Relaxed surfaces of LaPtSn (Pnma)

Miller indices refer to the conventional cell with roughly a = 7.5 Å, b = 4.7 Å, c = 8.1 Å. A slab's termination, or an adsorbate's site, needn't be the most stable one. Unless it was free, the lattice is the bulk crystal's, which may come from another functional.

A (101) slab (8 La, 8 Pt and 8 Sn atoms), relaxed in RPBE:
24
Lattice="4.7499 0 0 0 11.2642 0 0 0 24.8581" pbc="T T F"
La 3.562 1.922 8.048
La 1.187 7.606 7.977
Sn 3.562 5.396 8.081
Sn 3.562 9.817 8.469
Pt 1.187 11.114 8.491
Pt 1.187 4.387 8.992
Sn 1.187 1.91 10.239
Pt 3.562 7.669 10.298
Sn 1.187 6.477 11.084
La 3.562 4.158 11.246
La 1.187 9.924 11.239
Pt 3.562 1.084 11.444
Pt 1.187 4.921 13.414
La 1.187 1.847 13.612
La 3.562 7.345 13.619
Sn 3.562 10.792 13.774
Sn 3.562 4.095 14.619
Pt 1.187 9.6 14.561
Pt 3.562 1.618 15.866
Pt 3.562 6.155 16.367
Sn 1.187 7.452 16.389
Sn 1.187 0.609 16.777
La 1.187 4.083 16.81
La 3.562 9.663 16.881

A (101) slab with H added as an adsorbate (1 H, 16 La, 16 Pt and 16 Sn atoms), relaxed in RPBE with the first 30 atoms held:
49
Lattice="9.4999 0 0 0 11.2642 0 0 0 24.8581" pbc="T T F"
La 1.187 7.606 6.727
La 5.937 7.606 6.727
La 3.562 1.922 6.798
La 8.312 1.922 6.798
Sn 3.562 5.396 6.831
Sn 8.312 5.396 6.831
Sn 3.562 9.817 7.219
Sn 8.312 9.817 7.219
Pt 1.187 11.114 7.241
Pt 5.937 11.114 7.241
Pt 1.187 4.387 7.742
Pt 5.937 4.387 7.742
Sn 1.187 1.91 8.989
Sn 5.937 1.91 8.989
Pt 3.562 7.669 9.048
Pt 8.312 7.669 9.048
Sn 1.187 6.477 9.834
Sn 5.937 6.477 9.834
La 3.562 4.158 9.996
La 8.312 4.158 9.996
La 1.187 9.924 9.989
La 5.937 9.924 9.989
Pt 3.562 1.084 10.194
Pt 8.312 1.084 10.194
Pt 1.187 4.921 12.164
Pt 5.937 4.921 12.164
La 1.187 1.847 12.362
La 5.937 1.847 12.362
La 3.562 7.345 12.369
La 8.312 7.345 12.369
Sn 3.562 10.776 12.512
Sn 8.312 10.784 12.528
Pt 1.182 9.576 13.34
Pt 5.943 9.576 13.34
Sn 3.562 4.056 13.398
Sn 8.312 4.141 13.404
Pt 3.562 1.552 14.613
Pt 8.312 1.622 14.595
Sn 1.155 7.299 14.952
Sn 5.97 7.299 14.952
Pt 3.562 6.123 15.136
Sn 1.166 0.536 15.494
Sn 5.959 0.536 15.494
Pt 8.312 6.058 15.452
La 1.151 4.005 15.647
La 5.974 4.005 15.647
La 8.312 9.532 15.597
La 3.562 9.582 15.577
H 8.312 4.844 16.667

A (101) slab with H added as an adsorbate (1 H, 16 La, 16 Pt and 16 Sn atoms), relaxed in RPBE with the first 30 atoms held:
49
Lattice="9.4999 0 0 0 11.2642 0 0 0 24.8581" pbc="T T F"
La 1.187 7.606 6.727
La 5.937 7.606 6.727
La 3.562 1.922 6.798
La 8.312 1.922 6.798
Sn 3.562 5.396 6.831
Sn 8.312 5.396 6.831
Sn 3.562 9.817 7.219
Sn 8.312 9.817 7.219
Pt 1.187 11.114 7.241
Pt 5.937 11.114 7.241
Pt 1.187 4.387 7.742
Pt 5.937 4.387 7.742
Sn 1.187 1.91 8.989
Sn 5.937 1.91 8.989
Pt 3.562 7.669 9.048
Pt 8.312 7.669 9.048
Sn 1.187 6.477 9.834
Sn 5.937 6.477 9.834
La 3.562 4.158 9.996
La 8.312 4.158 9.996
La 1.187 9.924 9.989
La 5.937 9.924 9.989
Pt 3.562 1.084 10.194
Pt 8.312 1.084 10.194
Pt 1.187 4.921 12.164
Pt 5.937 4.921 12.164
La 1.187 1.847 12.362
La 5.937 1.847 12.362
La 3.562 7.345 12.369
La 8.312 7.345 12.369
Sn 3.57 10.794 12.546
Sn 8.305 10.794 12.546
Pt 1.187 9.6 13.301
Pt 5.937 9.601 13.317
Sn 3.564 4.101 13.377
Sn 8.311 4.101 13.377
Pt 3.59 1.629 14.622
Pt 8.285 1.629 14.622
Pt 3.581 6.189 15.125
Pt 8.294 6.189 15.125
Sn 1.187 7.394 15.062
Sn 5.937 7.469 15.076
Sn 5.937 0.52 15.495
Sn 1.187 0.693 15.548
La 1.187 4.083 15.559
La 5.937 4.055 15.556
La 3.419 9.661 15.679
La 8.456 9.661 15.679
H 1.187 8.778 16.494

A (101) slab with H added as an adsorbate (1 H, 16 La, 16 Pt and 16 Sn atoms), relaxed in RPBE with the first 30 atoms held:
49
Lattice="9.4999 0 0 0 11.2642 0 0 0 24.8581" pbc="T T F"
La 1.187 7.606 6.727
La 5.937 7.606 6.727
La 3.562 1.922 6.798
La 8.312 1.922 6.798
Sn 3.562 5.396 6.831
Sn 8.312 5.396 6.831
Sn 3.562 9.817 7.219
Sn 8.312 9.817 7.219
Pt 1.187 11.114 7.241
Pt 5.937 11.114 7.241
Pt 1.187 4.387 7.742
Pt 5.937 4.387 7.742
Sn 1.187 1.91 8.989
Sn 5.937 1.91 8.989
Pt 3.562 7.669 9.048
Pt 8.312 7.669 9.048
Sn 1.187 6.477 9.834
Sn 5.937 6.477 9.834
La 3.562 4.158 9.996
La 8.312 4.158 9.996
La 1.187 9.924 9.989
La 5.937 9.924 9.989
Pt 3.562 1.084 10.194
Pt 8.312 1.084 10.194
Pt 1.187 4.921 12.164
Pt 5.937 4.921 12.164
La 1.187 1.847 12.362
La 5.937 1.847 12.362
La 3.562 7.345 12.369
La 8.312 7.345 12.369
Sn 8.312 10.786 12.538
Sn 3.562 10.863 12.603
Sn 3.562 4.083 13.328
Pt 1.184 9.587 13.328
Pt 5.941 9.587 13.328
Sn 8.312 4.098 13.387
Pt 8.312 1.62 14.585
Pt 3.562 1.66 14.76
Pt 3.562 6.132 15.085
Pt 8.312 6.145 15.138
Sn 1.195 7.419 15.115
Sn 5.93 7.419 15.115
Sn 1.135 0.534 15.495
Sn 5.99 0.534 15.495
La 1.227 4.045 15.562
La 5.898 4.045 15.562
La 3.562 9.628 15.64
La 8.312 9.582 15.645
H 3.562 2.604 16.136

A (101) slab with OH added as an adsorbate (1 H, 16 La, 1 O, 16 Pt and 16 Sn atoms), relaxed in RPBE with the first 30 atoms held:
50
Lattice="9.4999 0 0 0 11.2642 0 0 0 24.8581" pbc="T T F"
La 1.187 7.606 6.727
La 5.937 7.606 6.727
La 3.562 1.922 6.798
La 8.312 1.922 6.798
Sn 3.562 5.396 6.831
Sn 8.312 5.396 6.831
Sn 3.562 9.817 7.219
Sn 8.312 9.817 7.219
Pt 1.187 11.114 7.241
Pt 5.937 11.114 7.241
Pt 1.187 4.387 7.742
Pt 5.937 4.387 7.742
Sn 1.187 1.91 8.989
Sn 5.937 1.91 8.989
Pt 3.562 7.669 9.048
Pt 8.312 7.669 9.048
Sn 1.187 6.477 9.834
Sn 5.937 6.477 9.834
La 3.562 4.158 9.996
La 8.312 4.158 9.996
La 1.187 9.924 9.989
La 5.937 9.924 9.989
Pt 3.562 1.084 10.194
Pt 8.312 1.084 10.194
Pt 1.187 4.921 12.164
Pt 5.937 4.921 12.164
La 1.187 1.847 12.362
La 5.937 1.847 12.362
La 3.562 7.345 12.369
La 8.312 7.345 12.369
Sn 3.562 10.759 12.502
Sn 8.313 10.783 12.518
Sn 3.562 4.071 13.307
Pt 1.175 9.579 13.31
Pt 5.95 9.578 13.308
Sn 8.312 4.087 13.538
Pt 3.562 1.544 14.539
Pt 8.312 1.547 14.585
Pt 3.563 6.223 14.992
Sn 1.164 7.42 15.13
Sn 5.961 7.423 15.13
Pt 8.312 6.155 15.2
Sn 1.184 0.566 15.497
Sn 5.941 0.565 15.496
La 3.562 9.624 15.628
La 8.313 9.627 15.629
La 1.551 4.034 15.805
La 5.574 4.034 15.804
O 3.563 3.745 17.211
H 3.563 2.811 17.497

A (101) slab with OH added as an adsorbate (1 H, 16 La, 1 O, 16 Pt and 16 Sn atoms), relaxed in RPBE with the first 30 atoms held:
50
Lattice="9.4999 0 0 0 11.2642 0 0 0 24.8581" pbc="T T F"
La 1.187 7.606 6.727
La 5.937 7.606 6.727
La 3.562 1.922 6.798
La 8.312 1.922 6.798
Sn 3.562 5.396 6.831
Sn 8.312 5.396 6.831
Sn 3.562 9.817 7.219
Sn 8.312 9.817 7.219
Pt 1.187 11.114 7.241
Pt 5.937 11.114 7.241
Pt 1.187 4.387 7.742
Pt 5.937 4.387 7.742
Sn 1.187 1.91 8.989
Sn 5.937 1.91 8.989
Pt 3.562 7.669 9.048
Pt 8.312 7.669 9.048
Sn 1.187 6.477 9.834
Sn 5.937 6.477 9.834
La 3.562 4.158 9.996
La 8.312 4.158 9.996
La 1.187 9.924 9.989
La 5.937 9.924 9.989
Pt 3.562 1.084 10.194
Pt 8.312 1.084 10.194
Pt 1.187 4.921 12.164
Pt 5.937 4.921 12.164
La 1.187 1.847 12.362
La 5.937 1.847 12.362
La 3.562 7.345 12.369
La 8.312 7.345 12.369
Sn 3.562 10.778 12.516
Sn 8.313 10.779 12.517
Pt 1.188 9.58 13.294
Pt 5.937 9.597 13.319
Sn 3.517 4.079 13.41
Sn 8.358 4.079 13.41
Pt 3.573 1.569 14.581
Pt 8.304 1.569 14.581
Sn 1.188 7.403 15.04
Pt 3.585 6.171 15.1
Pt 8.291 6.171 15.1
Sn 5.938 7.468 15.179
Sn 1.188 0.537 15.446
Sn 5.938 0.599 15.535
La 5.937 4.088 15.559
La 3.578 9.634 15.637
La 8.298 9.634 15.637
La 1.187 4.051 15.934
O 1.192 3.929 18.072
H 1.193 3.925 19.038

A (101) slab (16 La, 16 Pt and 16 Sn atoms), relaxed in RPBE with the first 30 atoms held:
48
Lattice="9.4999 0 0 0 11.2642 0 0 0 24.8581" pbc="T T F"
La 1.187 7.606 6.727
La 5.937 7.606 6.727
La 3.562 1.922 6.798
La 8.312 1.922 6.798
Sn 3.562 5.396 6.831
Sn 8.312 5.396 6.831
Sn 3.562 9.817 7.219
Sn 8.312 9.817 7.219
Pt 1.187 11.114 7.241
Pt 5.937 11.114 7.241
Pt 1.187 4.387 7.742
Pt 5.937 4.387 7.742
Sn 1.187 1.91 8.989
Sn 5.937 1.91 8.989
Pt 3.562 7.669 9.048
Pt 8.312 7.669 9.048
Sn 1.187 6.477 9.834
Sn 5.937 6.477 9.834
La 3.562 4.158 9.996
La 8.312 4.158 9.996
La 1.187 9.924 9.989
La 5.937 9.924 9.989
Pt 3.562 1.084 10.194
Pt 8.312 1.084 10.194
Pt 1.187 4.921 12.164
Pt 5.937 4.921 12.164
La 1.187 1.847 12.362
La 5.937 1.847 12.362
La 3.562 7.345 12.369
La 8.312 7.345 12.369
Sn 3.562 10.792 12.526
Sn 8.313 10.791 12.524
Pt 1.188 9.602 13.319
Pt 5.937 9.601 13.317
Sn 3.562 4.09 13.367
Sn 8.312 4.091 13.368
Pt 3.562 1.618 14.612
Pt 8.312 1.616 14.614
Pt 3.563 6.147 15.117
Pt 8.312 6.15 15.119
Sn 1.188 7.457 15.145
Sn 5.938 7.459 15.145
Sn 1.189 0.608 15.526
Sn 5.936 0.608 15.525
La 1.187 4.1 15.558
La 5.938 4.1 15.558
La 3.562 9.657 15.635
La 8.313 9.66 15.633
